Relaxed structures: P-3m1 SrMg2As2(0001) on P63/mmc MoSe2(0001)

4 cells of SrMg2As2(0001) on 7 of MoSe2(0001), with [2-1-10] along [5-4-10]; the film is strained by −0.5% and −0.5% in the plane and +0.3% along its normal. The learned potential PET-MAD placed the film on the substrate, for up to three pairs of terminations. DFT then relaxed up to 6 Å on each side of the interface, with the rest of the substrate held and the rest of the film rigid, and the same atoms of each slab alone.

The interface (24 As, 24 Mg, 28 Mo, 56 Se and 12 Sr atoms), relaxed in r2SCAN+rVV10:
144
Lattice="-1.655 8.5995 0 -6.6199 -5.733 0 0 0 60.48" pbc="T T F"
Se -6.615 -1.911 7.29
Se -3.305 -1.911 7.29
Se -4.96 0.955 7.29
Se -1.65 0.955 7.29
Se -6.615 3.822 7.29
Se -3.305 3.822 7.29
Se -1.65 6.688 7.29
Mo -6.617 -3.823 8.944
Mo -4.962 -0.956 8.944
Mo -1.652 -0.956 8.944
Mo -6.617 1.91 8.944
Mo -3.307 1.91 8.944
Mo -4.962 4.777 8.944
Mo -1.652 4.777 8.944
Se -6.617 -1.912 10.593
Se -3.307 -1.912 10.593
Se -4.962 0.954 10.593
Se -1.653 0.954 10.593
Se -6.617 3.821 10.593
Se -3.308 3.821 10.593
Se -1.653 6.687 10.593
Se -6.62 -3.822 13.878
Se -4.965 -0.955 13.878
Se -1.655 -0.956 13.878
Se -6.62 1.911 13.878
Se -3.31 1.911 13.878
Se -4.965 4.777 13.878
Se -1.655 4.777 13.878
Mo -6.62 -1.911 15.537
Mo -3.31 -1.911 15.537
Mo -4.965 0.956 15.537
Mo -1.655 0.955 15.537
Mo -6.62 3.822 15.537
Mo -3.31 3.822 15.537
Mo -1.655 6.689 15.537
Se -6.62 -3.822 17.197
Se -4.965 -0.955 17.197
Se -1.655 -0.956 17.197
Se -6.62 1.911 17.197
Se -3.31 1.911 17.197
Se -4.965 4.777 17.197
Se -1.655 4.777 17.197
Se -6.62 -1.911 20.441
Se -3.31 -1.911 20.441
Se -4.965 0.956 20.441
Se -1.655 0.955 20.441
Se -6.62 3.822 20.441
Se -3.31 3.822 20.441
Se -1.655 6.689 20.441
Mo -6.62 -3.822 22.1
Mo -4.965 -0.955 22.1
Mo -1.655 -0.956 22.1
Mo -6.62 1.911 22.1
Mo -3.31 1.911 22.1
Mo -4.965 4.777 22.1
Mo -1.655 4.777 22.1
Se -6.62 -1.911 23.76
Se -3.31 -1.911 23.76
Se -4.965 0.956 23.76
Se -1.655 0.955 23.76
Se -6.62 3.822 23.76
Se -3.31 3.822 23.76
Se -1.655 6.689 23.76
Se -6.605 -3.82 26.992
Se -4.959 -0.946 26.957
Se -1.646 -0.934 26.993
Se -6.625 1.917 26.994
Se -3.299 1.923 26.983
Se -4.958 4.782 26.982
Se -1.654 4.79 26.984
Mo -6.605 -1.899 28.625
Mo -3.312 -1.895 28.624
Mo -4.96 0.953 28.625
Mo -3.305 3.831 28.64
Mo -1.65 0.979 28.652
Mo -6.6 3.827 28.651
Mo -1.661 6.689 28.653
Se -6.59 -3.799 30.306
Se -4.959 -0.947 30.271
Se -1.671 -0.932 30.305
Se -6.613 1.897 30.306
Se -3.319 1.919 30.305
Se -4.953 4.803 30.303
Se -1.641 4.774 30.305
Mg -5.769 -3.296 33.117
Mg -2.4 -0.431 33.114
Mg -6.567 1.056 33.113
Mg -3.253 3.892 33.129
As -4.911 -0.889 33.787
As -1.618 1.97 33.821
As -5.736 3.427 33.82
As -2.414 6.269 33.829
Sr -6.565 -5.664 35.804
Sr -3.253 -2.792 35.799
Sr -7.388 -1.368 35.8
Sr -4.088 1.501 35.799
As -5.736 -3.274 37.748
As -2.428 -0.407 37.748
As -6.565 1.024 37.748
As -3.254 3.892 37.747
Mg -4.909 -0.885 38.556
Mg -1.599 1.982 38.556
Mg -5.736 3.415 38.556
Mg -2.426 6.281 38.556
Mg -5.736 -3.274 40.461
Mg -2.426 -0.407 40.461
Mg -6.564 1.026 40.461
Mg -3.254 3.893 40.461
As -4.909 -0.885 41.27
As -1.599 1.982 41.27
As -5.736 3.415 41.27
As -2.426 6.281 41.27
Sr -6.564 -5.662 43.215
Sr -3.254 -2.796 43.215
Sr -7.391 -1.363 43.215
Sr -4.081 1.504 43.215
As -5.736 -3.274 45.16
As -2.426 -0.407 45.16
As -6.564 1.026 45.16
As -3.254 3.893 45.16
Mg -4.909 -0.885 45.969
Mg -1.599 1.982 45.969
Mg -5.736 3.415 45.969
Mg -2.426 6.281 45.969
Mg -5.736 -3.274 47.874
Mg -2.426 -0.407 47.874
Mg -6.564 1.026 47.874
Mg -3.254 3.893 47.874
As -4.909 -0.885 48.684
As -1.599 1.982 48.684
As -5.736 3.415 48.684
As -2.426 6.281 48.684
Sr -6.561 -5.66 50.609
Sr -3.252 -2.793 50.609
Sr -7.389 -1.36 50.609
Sr -4.079 1.507 50.609
As -5.737 -3.273 52.625
As -2.427 -0.407 52.625
As -6.564 1.026 52.625
As -3.254 3.893 52.625
Mg -4.91 -0.882 53.221
Mg -1.6 1.984 53.221
Mg -5.738 3.418 53.221
Mg -2.428 6.284 53.221

The strained slab of P-3m1 SrMg2As2(0001) alone (24 As, 24 Mg and 12 Sr atoms), relaxed in r2SCAN+rVV10:
60
Lattice="-1.655 8.5995 0 -6.6199 -5.733 0 0 0 33.6" pbc="T T F"
Mg -5.74 -3.272 6.794
Mg -2.43 -0.403 6.795
Mg -6.568 1.028 6.796
Mg -3.259 3.894 6.795
As -4.914 -0.884 7.395
As -1.602 1.984 7.397
As -5.741 3.417 7.397
As -2.43 6.284 7.397
Sr -6.563 -5.661 9.407
Sr -3.256 -2.796 9.408
Sr -7.391 -1.361 9.407
Sr -4.081 1.507 9.405
As -5.731 -3.271 11.331
As -2.422 -0.405 11.332
As -6.559 1.029 11.332
As -3.249 3.895 11.332
Mg -4.903 -0.882 12.142
Mg -1.593 1.985 12.142
Mg -5.731 3.418 12.142
Mg -2.421 6.284 12.142
Mg -5.731 -3.271 14.047
Mg -2.421 -0.404 14.047
Mg -6.558 1.029 14.047
Mg -3.248 3.896 14.047
As -4.903 -0.882 14.856
As -1.593 1.985 14.856
As -5.731 3.418 14.856
As -2.421 6.284 14.856
Sr -6.558 -5.659 16.801
Sr -3.248 -2.793 16.801
Sr -7.386 -1.36 16.801
Sr -4.076 1.507 16.801
As -5.731 -3.271 18.746
As -2.421 -0.404 18.746
As -6.558 1.029 18.746
As -3.248 3.896 18.746
Mg -4.903 -0.882 19.555
Mg -1.593 1.985 19.555
Mg -5.731 3.418 19.555
Mg -2.421 6.284 19.555
Mg -5.731 -3.271 21.46
Mg -2.421 -0.404 21.46
Mg -6.558 1.029 21.46
Mg -3.248 3.896 21.46
As -4.903 -0.882 22.269
As -1.593 1.985 22.269
As -5.731 3.418 22.269
As -2.421 6.284 22.269
Sr -6.556 -5.657 24.195
Sr -3.246 -2.79 24.195
Sr -7.383 -1.357 24.195
Sr -4.073 1.51 24.195
As -5.731 -3.27 26.21
As -2.421 -0.404 26.21
As -6.558 1.03 26.21
As -3.248 3.896 26.21
Mg -4.905 -0.879 26.806
Mg -1.595 1.987 26.806
Mg -5.732 3.421 26.806
Mg -2.422 6.287 26.806
